Relaxed structures: NaFeO6I

Films of NaFeO6I with (11-20) faces were cut to different thicknesses. Each has the bulk's composition, and bare surfaces. Indices refer to the conventional cell of the ordered crystal (P312). The in-plane lattice was held at the bulk's, and all atoms relaxed.

NaFeO6I (P312), spin-polarized, relaxed in PBEsol:
{"group": "P312", "cell": {"a": 4.991, "c": 5.218}, "sites": [["Fe", "1d", "1/3", "2/3", 0.5], ["I", "1f", "2/3", "1/3", 0.5], ["Na", "1a", 0, 0, 0], ["O", "6l", 0.0083, 0.3826, 0.7037]]}

NaFeO6I (P312), spin-polarized, relaxed in r2SCAN+rVV10:
{"group": "P312", "cell": {"a": 4.974, "c": 5.054}, "sites": [["Fe", "1d", "1/3", "2/3", 0.5], ["I", "1f", "2/3", "1/3", 0.5], ["Na", "1a", 0, 0, 0], ["O", "6l", 0.0029, 0.3807, 0.7093]]}

The (11-20) surface of NaFeO6I (P312), 5.0 Å film, spin-polarized, relaxed in r2SCAN:
18
Lattice="5.1604 0 0 0 8.6342 0 0 0 17.4474" pbc="T T F"
O 4.152 6.242 6.476
O 4.054 2.584 6.864
Na 0.235 4.388 7.223
O 1.971 8.504 7.244
Fe 3.121 1.414 7.515
O 4.385 0.04 7.639
I 3.196 7.171 7.638
O 1.864 5.917 7.877
O 1.615 2.594 8.005
O 3.545 6.911 9.443
O 3.297 1.6 9.57
I 1.965 2.854 9.809
O 0.776 4.357 9.808
Fe 2.039 5.731 9.932
Na 4.925 0.071 10.225
O 3.189 4.187 10.203
O 1.106 6.901 10.584
O 1.009 1.925 10.972

The (11-20) surface of NaFeO6I (P312), 5.0 Å film, spin-polarized, relaxed in PBEsol:
18
Lattice="5.2217 0 0 0 8.6415 0 0 0 17.4474" pbc="T T F"
O 4.093 6.221 6.432
O 4.028 2.597 6.864
Na 0.145 4.383 7.307
O 1.899 8.548 7.353
O 4.345 0.061 7.486
Fe 3.095 1.402 7.495
I 3.15 7.171 7.61
O 1.82 5.914 7.907
O 1.608 2.591 8.049
O 3.614 6.912 9.398
O 3.402 1.593 9.541
I 2.072 2.85 9.837
O 0.877 4.382 9.962
Fe 2.127 5.723 9.952
Na 5.077 0.062 10.14
O 3.323 4.227 10.094
O 1.194 6.918 10.584
O 1.129 1.9 11.015

The (11-20) surface of NaFeO6I (P312), 5.0 Å film, spin-polarized, relaxed in r2SCAN+rVV10:
18
Lattice="5.0545 0 0 0 8.615 0 0 0 17.4474" pbc="T T F"
O 4.074 6.251 6.395
O 3.836 2.626 6.864
Na 0.174 4.378 7.258
O 1.847 8.45 7.301
O 4.266 0.084 7.542
Fe 2.961 1.41 7.515
I 3.138 7.152 7.595
O 1.847 5.864 7.885
O 1.447 2.553 8.083
O 3.608 6.861 9.364
O 3.208 1.556 9.563
I 1.917 2.845 9.853
O 0.788 4.392 9.905
Fe 2.094 5.717 9.932
O 3.208 4.143 10.146
Na 4.88 0.07 10.189
O 1.219 6.933 10.584
O 0.981 1.943 11.052

The (11-20) surface of NaFeO6I (P312), 7.5 Å film, spin-polarized, relaxed in r2SCAN:
27
Lattice="5.1604 0 0 0 8.6342 0 0 0 19.9425" pbc="T T F"
O 2.85 6.207 6.011
O 3.712 2.593 6.636
O 3.731 0.02 6.727
I 2.629 7.253 7.415
Fe 2.916 1.482 7.49
Na 0.068 4.239 7.629
O 1.54 0.07 7.821
O 1.685 2.645 8.31
O 1.467 6.096 8.328
O 3.766 6.973 8.833
O 3.685 1.472 9.079
O 3.726 4.208 9.427
I 2.58 2.858 9.971
Fe 2.58 5.765 9.971
Na 0 8.47 9.971
O 1.435 4.208 10.515
O 1.475 1.472 10.864
O 1.394 6.973 11.11
O 3.475 2.645 11.633
O 3.693 6.096 11.614
O 3.62 0.07 12.122
Na 5.093 4.239 12.313
Fe 2.245 1.482 12.453
I 2.532 7.253 12.528
O 1.429 0.02 13.216
O 1.448 2.593 13.306
O 2.31 6.207 13.932

The (11-20) surface of NaFeO6I (P312), 7.5 Å film, spin-polarized, relaxed in PBEsol:
27
Lattice="5.2217 0 0 0 8.6415 0 0 0 19.9425" pbc="T T F"
O 2.806 6.219 5.977
O 3.808 2.578 6.616
O 3.781 0.018 6.696
I 2.651 7.264 7.402
Fe 2.996 1.477 7.483
Na 0.092 4.232 7.688
O 1.595 0.113 7.822
O 1.769 2.654 8.25
O 1.478 6.13 8.356
O 3.819 6.946 8.807
O 3.749 1.454 9.06
O 3.787 4.23 9.479
I 2.611 2.86 9.971
Fe 2.611 5.776 9.971
Na 0 8.435 9.971
O 1.435 4.23 10.463
O 1.473 1.454 10.882
O 1.403 6.946 11.135
O 3.744 6.13 11.586
O 3.452 2.654 11.693
O 3.627 0.113 12.12
Na 5.129 4.232 12.254
Fe 2.226 1.477 12.459
I 2.571 7.264 12.541
O 1.441 0.018 13.247
O 1.414 2.578 13.326
O 2.416 6.219 13.966

The (11-20) surface of NaFeO6I (P312), 7.5 Å film, spin-polarized, relaxed in r2SCAN+rVV10:
27
Lattice="5.0545 0 0 0 8.615 0 0 0 19.9425" pbc="T T F"
O 3.199 6.094 6.162
O 3.581 2.605 6.608
O 3.739 0.043 6.749
I 2.701 7.217 7.437
Fe 2.84 1.476 7.49
Na 0.006 4.285 7.519
O 1.538 0.026 7.797
O 1.599 2.622 8.331
O 1.498 6.038 8.256
O 3.731 7.012 8.936
O 3.625 1.488 9.07
O 3.664 4.207 9.406
I 2.527 2.86 9.971
Fe 2.527 5.75 9.971
Na 0 8.542 9.971
O 1.39 4.207 10.536
O 1.43 1.488 10.873
O 1.324 7.012 11.006
O 3.456 2.622 11.612
O 3.556 6.038 11.687
O 3.516 0.026 12.145
Na 5.049 4.285 12.423
Fe 2.214 1.476 12.453
I 2.354 7.217 12.506
O 1.315 0.043 13.194
O 1.474 2.605 13.334
O 1.856 6.094 13.781

The (11-20) surface of NaFeO6I (P312), 10.0 Å film, spin-polarized, relaxed in PBEsol:
36
Lattice="5.2217 0 0 0 8.6415 0 0 0 22.4376" pbc="T T F"
O 3.515 6.072 6.254
O 3.699 2.574 6.503
O 3.957 0.032 6.84
Fe 2.968 1.481 7.448
Na 5.154 4.363 7.416
I 2.861 7.226 7.453
O 1.686 0.062 7.732
O 1.7 2.657 8.196
O 1.584 6.076 8.198
O 3.724 1.553 9.047
O 3.801 7.001 9.041
O 3.665 4.344 9.377
Na 0.155 8.541 9.82
I 2.511 2.826 9.932
Fe 2.64 5.689 9.969
O 1.473 4.355 10.475
O 1.409 1.605 10.804
O 1.672 6.995 10.892
O 3.55 2.674 11.545
O 3.813 5.926 11.634
O 3.749 0.035 11.962
Fe 2.581 1.368 12.469
I 2.71 7.147 12.506
Na 5.067 4.221 12.617
O 1.557 0.023 13.061
O 1.421 2.681 13.397
O 1.498 5.874 13.39
O 3.638 1.755 14.239
O 3.522 6.978 14.242
O 3.536 4.383 14.705
Na 0.068 0.042 15.021
I 2.361 2.905 14.985
Fe 2.253 5.802 14.989
O 1.264 4.353 15.598
O 1.523 6.895 15.935
O 1.707 1.751 16.184
